Relaxed structures from a DFT study of TiN (Fm-3m); in compression along [100]

They can include metastable forms, forms that only their symmetry keeps from distorting, and reference structures, such as a clean host or a free molecule. Many lattices were held, and may come from another functional.

The crystal (TiN), relaxed in r2SCAN with its compressive strain held at 0.8% and its other strains free:
{"group": "I4/mmm", "cell": {"a": 2.996, "c": 4.198}, "sites": [["N", "2b", 0, 0, 0.5], ["Ti", "2a", 0, 0, 0]]}

The crystal (TiN), relaxed in r2SCAN with its compressive strain held at 2% and its other strains free:
{"group": "I4/mmm", "cell": {"a": 3.003, "c": 4.147}, "sites": [["N", "2b", 0, 0, 0.5], ["Ti", "2a", 0, 0, 0]]}

The crystal (TiN), relaxed in r2SCAN with its compressive strain held at 4% and its other strains free:
{"group": "I4/mmm", "cell": {"a": 3.016, "c": 4.062}, "sites": [["N", "2b", 0, 0, 0.5], ["Ti", "2a", 0, 0, 0]]}

The crystal (TiN), relaxed in r2SCAN with its compressive strain held at 6% and its other strains free:
{"group": "I4/mmm", "cell": {"a": 3.03, "c": 3.978}, "sites": [["N", "2b", 0, 0, 0.5], ["Ti", "2a", 0, 0, 0]]}

The crystal (TiN), relaxed in r2SCAN with its compressive strain held at 8% and its other strains free:
{"group": "I4/mmm", "cell": {"a": 3.042, "c": 3.893}, "sites": [["N", "2b", 0, 0, 0.5], ["Ti", "2a", 0, 0, 0]]}

The crystal (TiN), relaxed in r2SCAN with its compressive strain held at 10% and its other strains free:
{"group": "I4/mmm", "cell": {"a": 3.06, "c": 3.808}, "sites": [["N", "2b", 0, 0, 0.5], ["Ti", "2a", 0, 0, 0]]}

The crystal (TiN), relaxed in r2SCAN with its compressive strain held at 12% and its other strains free:
{"group": "I4/mmm", "cell": {"a": 3.076, "c": 3.724}, "sites": [["N", "2b", 0, 0, 0.5], ["Ti", "2a", 0, 0, 0]]}

The crystal (TiN), relaxed in r2SCAN with its compressive strain held at 14% and its other strains free:
{"group": "I4/mmm", "cell": {"a": 3.09, "c": 3.639}, "sites": [["N", "2b", 0, 0, 0.5], ["Ti", "2a", 0, 0, 0]]}

The crystal (TiN), relaxed in r2SCAN with its compressive strain held at 16% and its other strains free:
{"group": "I4/mmm", "cell": {"a": 3.11, "c": 3.554}, "sites": [["N", "2b", 0, 0, 0.5], ["Ti", "2a", 0, 0, 0]]}

The crystal (TiN), relaxed in r2SCAN with its compressive strain held at 18% and its other strains free:
{"group": "I4/mmm", "cell": {"a": 3.138, "c": 3.47}, "sites": [["N", "2b", 0, 0, 0.5], ["Ti", "2a", 0, 0, 0]]}

The crystal (TiN), relaxed in r2SCAN with its compressive strain held at 20% and its other strains free:
{"group": "I4/mmm", "cell": {"a": 3.161, "c": 3.385}, "sites": [["N", "2b", 0, 0, 0.5], ["Ti", "2a", 0, 0, 0]]}

The crystal (TiN), relaxed in r2SCAN with its compressive strain held at 22% and its other strains free:
{"group": "I4/mmm", "cell": {"a": 3.186, "c": 3.301}, "sites": [["N", "2b", 0, 0, 0.5], ["Ti", "2a", 0, 0, 0]]}

The crystal (TiN), relaxed in r2SCAN with its compressive strain held at 24% and its other strains free:
{"group": "I4/mmm", "cell": {"a": 3.221, "c": 3.216}, "sites": [["N", "2b", 0, 0, 0.5], ["Ti", "2a", 0, 0, 0]]}

The crystal (TiN), relaxed in r2SCAN with its compressive strain held at 26% and its other strains free:
{"group": "I4/mmm", "cell": {"a": 3.264, "c": 3.131}, "sites": [["N", "2b", 0, 0, 0.5], ["Ti", "2a", 0, 0, 0]]}

The crystal (TiN), relaxed in r2SCAN with its compressive strain held at 28% and its other strains free:
{"group": "I4/mmm", "cell": {"a": 3.328, "c": 3.047}, "sites": [["N", "2b", 0, 0, 0.5], ["Ti", "2a", 0, 0, 0]]}

The crystal (TiN), relaxed in r2SCAN with its compressive strain held at 30% and its other strains free:
{"group": "I4/mmm", "cell": {"a": 3.427, "c": 2.962}, "sites": [["N", "2b", 0, 0, 0.5], ["Ti", "2a", 0, 0, 0]]}

The crystal (TiN), relaxed in PBEsol with its compressive strain held at 0.8% and its other strains free:
{"group": "I4/mmm", "cell": {"a": 2.976, "c": 4.17}, "sites": [["N", "2b", 0, 0, 0.5], ["Ti", "2a", 0, 0, 0]]}

The crystal (TiN), relaxed in PBEsol with its compressive strain held at 2% and its other strains free:
{"group": "I4/mmm", "cell": {"a": 2.983, "c": 4.12}, "sites": [["N", "2b", 0, 0, 0.5], ["Ti", "2a", 0, 0, 0]]}

The crystal (TiN), relaxed in PBEsol with its compressive strain held at 4% and its other strains free:
{"group": "I4/mmm", "cell": {"a": 2.994, "c": 4.036}, "sites": [["N", "2b", 0, 0, 0.5], ["Ti", "2a", 0, 0, 0]]}

The crystal (TiN), relaxed in PBEsol with its compressive strain held at 6% and its other strains free:
{"group": "I4/mmm", "cell": {"a": 3.007, "c": 3.952}, "sites": [["N", "2b", 0, 0, 0.5], ["Ti", "2a", 0, 0, 0]]}

The crystal (TiN), relaxed in PBEsol with its compressive strain held at 8% and its other strains free:
{"group": "I4/mmm", "cell": {"a": 3.019, "c": 3.867}, "sites": [["N", "2b", 0, 0, 0.5], ["Ti", "2a", 0, 0, 0]]}

The crystal (TiN), relaxed in PBEsol with its compressive strain held at 10% and its other strains free:
{"group": "I4/mmm", "cell": {"a": 3.035, "c": 3.783}, "sites": [["N", "2b", 0, 0, 0.5], ["Ti", "2a", 0, 0, 0]]}

The crystal (TiN), relaxed in PBEsol with its compressive strain held at 12% and its other strains free:
{"group": "I4/mmm", "cell": {"a": 3.05, "c": 3.699}, "sites": [["N", "2b", 0, 0, 0.5], ["Ti", "2a", 0, 0, 0]]}

The crystal (TiN), relaxed in PBEsol with its compressive strain held at 14% and its other strains free:
{"group": "I4/mmm", "cell": {"a": 3.062, "c": 3.615}, "sites": [["N", "2b", 0, 0, 0.5], ["Ti", "2a", 0, 0, 0]]}

The crystal (TiN), relaxed in PBEsol with its compressive strain held at 16% and its other strains free:
{"group": "I4/mmm", "cell": {"a": 3.082, "c": 3.531}, "sites": [["N", "2b", 0, 0, 0.5], ["Ti", "2a", 0, 0, 0]]}

The crystal (TiN), relaxed in PBEsol with its compressive strain held at 18% and its other strains free:
{"group": "I4/mmm", "cell": {"a": 3.109, "c": 3.447}, "sites": [["N", "2b", 0, 0, 0.5], ["Ti", "2a", 0, 0, 0]]}

The crystal (TiN), relaxed in PBEsol with its compressive strain held at 20% and its other strains free:
{"group": "I4/mmm", "cell": {"a": 3.131, "c": 3.363}, "sites": [["N", "2b", 0, 0, 0.5], ["Ti", "2a", 0, 0, 0]]}

The crystal (TiN), relaxed in PBEsol with its compressive strain held at 22% and its other strains free:
{"group": "I4/mmm", "cell": {"a": 3.153, "c": 3.279}, "sites": [["N", "2b", 0, 0, 0.5], ["Ti", "2a", 0, 0, 0]]}

The crystal (TiN), relaxed in PBEsol with its compressive strain held at 24% and its other strains free:
{"group": "I4/mmm", "cell": {"a": 3.191, "c": 3.195}, "sites": [["N", "2b", 0, 0, 0.5], ["Ti", "2a", 0, 0, 0]]}

The crystal (TiN), relaxed in PBEsol with its compressive strain held at 26% and its other strains free:
{"group": "I4/mmm", "cell": {"a": 3.24, "c": 3.111}, "sites": [["N", "2b", 0, 0, 0.5], ["Ti", "2a", 0, 0, 0]]}

The crystal (TiN), relaxed in PBEsol with its compressive strain held at 28% and its other strains free:
{"group": "I4/mmm", "cell": {"a": 3.31, "c": 3.027}, "sites": [["N", "2b", 0, 0, 0.5], ["Ti", "2a", 0, 0, 0]]}

The crystal (TiN), relaxed in PBEsol with its compressive strain held at 30% and its other strains free:
{"group": "I4/mmm", "cell": {"a": 3.406, "c": 2.943}, "sites": [["N", "2b", 0, 0, 0.5], ["Ti", "2a", 0, 0, 0]]}

The crystal (TiN), relaxed in RPBE with its compressive strain held at 0.8% and its other strains free:
{"group": "I4/mmm", "cell": {"a": 3.025, "c": 4.238}, "sites": [["N", "2b", 0, 0, 0.5], ["Ti", "2a", 0, 0, 0]]}

The crystal (TiN), relaxed in RPBE with its compressive strain held at 2% and its other strains free:
{"group": "I4/mmm", "cell": {"a": 3.033, "c": 4.187}, "sites": [["N", "2b", 0, 0, 0.5], ["Ti", "2a", 0, 0, 0]]}

The crystal (TiN), relaxed in RPBE with its compressive strain held at 4% and its other strains free:
{"group": "I4/mmm", "cell": {"a": 3.046, "c": 4.102}, "sites": [["N", "2b", 0, 0, 0.5], ["Ti", "2a", 0, 0, 0]]}

The crystal (TiN), relaxed in RPBE with its compressive strain held at 6% and its other strains free:
{"group": "I4/mmm", "cell": {"a": 3.061, "c": 4.016}, "sites": [["N", "2b", 0, 0, 0.5], ["Ti", "2a", 0, 0, 0]]}

The crystal (TiN), relaxed in RPBE with its compressive strain held at 8% and its other strains free:
{"group": "I4/mmm", "cell": {"a": 3.074, "c": 3.931}, "sites": [["N", "2b", 0, 0, 0.5], ["Ti", "2a", 0, 0, 0]]}

The crystal (TiN), relaxed in RPBE with its compressive strain held at 10% and its other strains free:
{"group": "I4/mmm", "cell": {"a": 3.093, "c": 3.845}, "sites": [["N", "2b", 0, 0, 0.5], ["Ti", "2a", 0, 0, 0]]}

The crystal (TiN), relaxed in RPBE with its compressive strain held at 12% and its other strains free:
{"group": "I4/mmm", "cell": {"a": 3.109, "c": 3.76}, "sites": [["N", "2b", 0, 0, 0.5], ["Ti", "2a", 0, 0, 0]]}

The crystal (TiN), relaxed in RPBE with its compressive strain held at 14% and its other strains free:
{"group": "I4/mmm", "cell": {"a": 3.124, "c": 3.674}, "sites": [["N", "2b", 0, 0, 0.5], ["Ti", "2a", 0, 0, 0]]}

The crystal (TiN), relaxed in RPBE with its compressive strain held at 16% and its other strains free:
{"group": "I4/mmm", "cell": {"a": 3.148, "c": 3.589}, "sites": [["N", "2b", 0, 0, 0.5], ["Ti", "2a", 0, 0, 0]]}

The crystal (TiN), relaxed in RPBE with its compressive strain held at 18% and its other strains free:
{"group": "I4/mmm", "cell": {"a": 3.179, "c": 3.504}, "sites": [["N", "2b", 0, 0, 0.5], ["Ti", "2a", 0, 0, 0]]}

The crystal (TiN), relaxed in RPBE with its compressive strain held at 20% and its other strains free:
{"group": "I4/mmm", "cell": {"a": 3.203, "c": 3.418}, "sites": [["N", "2b", 0, 0, 0.5], ["Ti", "2a", 0, 0, 0]]}

The crystal (TiN), relaxed in RPBE with its compressive strain held at 22% and its other strains free:
{"group": "I4/mmm", "cell": {"a": 3.231, "c": 3.333}, "sites": [["N", "2b", 0, 0, 0.5], ["Ti", "2a", 0, 0, 0]]}

The crystal (TiN), relaxed in RPBE with its compressive strain held at 24% and its other strains free:
{"group": "I4/mmm", "cell": {"a": 3.27, "c": 3.247}, "sites": [["N", "2b", 0, 0, 0.5], ["Ti", "2a", 0, 0, 0]]}

The crystal (TiN), relaxed in RPBE with its compressive strain held at 26% and its other strains free:
{"group": "I4/mmm", "cell": {"a": 3.316, "c": 3.162}, "sites": [["N", "2b", 0, 0, 0.5], ["Ti", "2a", 0, 0, 0]]}

The crystal (TiN), relaxed in RPBE with its compressive strain held at 28% and its other strains free:
{"group": "I4/mmm", "cell": {"a": 3.387, "c": 3.076}, "sites": [["N", "2b", 0, 0, 0.5], ["Ti", "2a", 0, 0, 0]]}

The crystal (TiN), relaxed in RPBE with its compressive strain held at 30% and its other strains free:
{"group": "I4/mmm", "cell": {"a": 3.497, "c": 2.991}, "sites": [["N", "2b", 0, 0, 0.5], ["Ti", "2a", 0, 0, 0]]}
